Relaxed crystal structures

CdNiFe4O8 (R3m), relaxed in r2SCAN+U:
{"group": "R3m", "cell": {"a": 6.062, "c": 14.782}, "sites": [["Cd", "3a", 0, 0, 0], ["Ni", "3a", 0, 0, 0.3779], ["Fe", "3a", 0, 0, 0.7552], ["Fe", "9b", 0.1646, 0.8354, 0.2117], ["O", "3a", 0, 0, 0.1425], ["O", "3a", 0, 0, 0.6228], ["O", "9b", 0.1606, 0.8394, 0.4662], ["O", "9b", 0.1885, 0.8115, 0.9534]]}

NiFe5O8 (C2/m), relaxed in r2SCAN+U:
{"group": "I2/m", "cell": {"a": 5.895, "b": 5.962, "c": 8.425, "beta": 90}, "sites": [["Ni", "2a", 0, 0, 0], ["Fe", "2d", 0.5, 0, 0], ["Fe", "4f", 0.25, 0.25, 0.75], ["Fe", "4i", 0.2508, 0, 0.38], ["O", "4i", 0.5148, 0, 0.2521], ["O", "4i", 0.9865, 0, 0.2468], ["O", "8j", 0.2505, 0.256, 0.5107]]}

LiNiFe4O8 (R3m), relaxed in r2SCAN+U:
{"group": "R3m", "cell": {"a": 5.898, "c": 14.25}, "sites": [["Ni", "3a", 0, 0, 0], ["Li", "3a", 0, 0, 0.3816], ["Fe", "3a", 0, 0, 0.7608], ["Fe", "9b", 0.1666, 0.8334, 0.214], ["O", "3a", 0, 0, 0.1343], ["O", "3a", 0, 0, 0.6265], ["O", "9b", 0.1599, 0.8401, 0.4706], ["O", "9b", 0.1727, 0.8273, 0.9584]]}

NiCoFe4O8 (C2/m), relaxed in r2SCAN+U:
{"group": "I2/m", "cell": {"a": 5.895, "b": 5.944, "c": 8.389, "beta": 89.82}, "sites": [["Ni", "2a", 0, 0, 0], ["Co", "2d", 0.5, 0, 0], ["Fe", "4f", 0.25, 0.25, 0.75], ["Fe", "4i", 0.2504, 0, 0.3798], ["O", "4i", 0.5156, 0, 0.2506], ["O", "4i", 0.9867, 0, 0.2475], ["O", "8j", 0.2506, 0.2574, 0.5106]]}

Ni2CoFe3O8 (Imm2), relaxed in r2SCAN+U:
{"group": "Imm2", "cell": {"a": 5.912, "b": 5.887, "c": 8.322}, "sites": [["Fe", "2a", 0, 0, 0.379], ["Co", "2b", 0, 0.5, 0.6215], ["Ni", "4d", 0, 0.2496, 0.0005], ["Fe", "4c", 0.2486, 0, 0.7512], ["O", "4d", 0, 0.2647, 0.2483], ["O", "4d", 0, 0.234, 0.7542], ["O", "4c", 0.2607, 0, 0.5102], ["O", "4c", 0.2374, 0, 0.9908]]}

CuNiFe4O8 (C2/m), relaxed in r2SCAN+U:
{"group": "I2/m", "cell": {"a": 5.84, "b": 5.871, "c": 8.556, "beta": 89.7}, "sites": [["Ni", "2a", 0, 0, 0], ["Cu", "2d", 0.5, 0, 0], ["Fe", "4f", 0.25, 0.25, 0.75], ["Fe", "4i", 0.2456, 0, 0.3843], ["O", "4i", 0.5191, 0, 0.2694], ["O", "4i", 0.9904, 0, 0.2452], ["O", "8j", 0.2401, 0.2644, 0.5119]]}

NiCoFe4O8 (R3m), relaxed in r2SCAN+U:
{"group": "R3m", "cell": {"a": 5.957, "c": 14.482}, "sites": [["Co", "3a", 0, 0, 0], ["Ni", "3a", 0, 0, 0.3769], ["Fe", "3a", 0, 0, 0.7548], ["Fe", "9b", 0.1644, 0.8356, 0.2115], ["O", "3a", 0, 0, 0.1357], ["O", "3a", 0, 0, 0.622], ["O", "9b", 0.1596, 0.8404, 0.465], ["O", "9b", 0.1782, 0.8218, 0.9551]]}

NiCoFe4O8 (R3m), relaxed in r2SCAN+U:
{"group": "R3m", "cell": {"a": 5.942, "c": 14.666}, "sites": [["Ni", "3a", 0, 0, 0], ["Co", "3a", 0, 0, 0.3733], ["Fe", "3a", 0, 0, 0.7529], ["Fe", "9b", 0.1651, 0.8349, 0.2094], ["O", "3a", 0, 0, 0.1354], ["O", "3a", 0, 0, 0.6203], ["O", "9b", 0.1594, 0.8406, 0.4626], ["O", "9b", 0.1755, 0.8245, 0.9506]]}
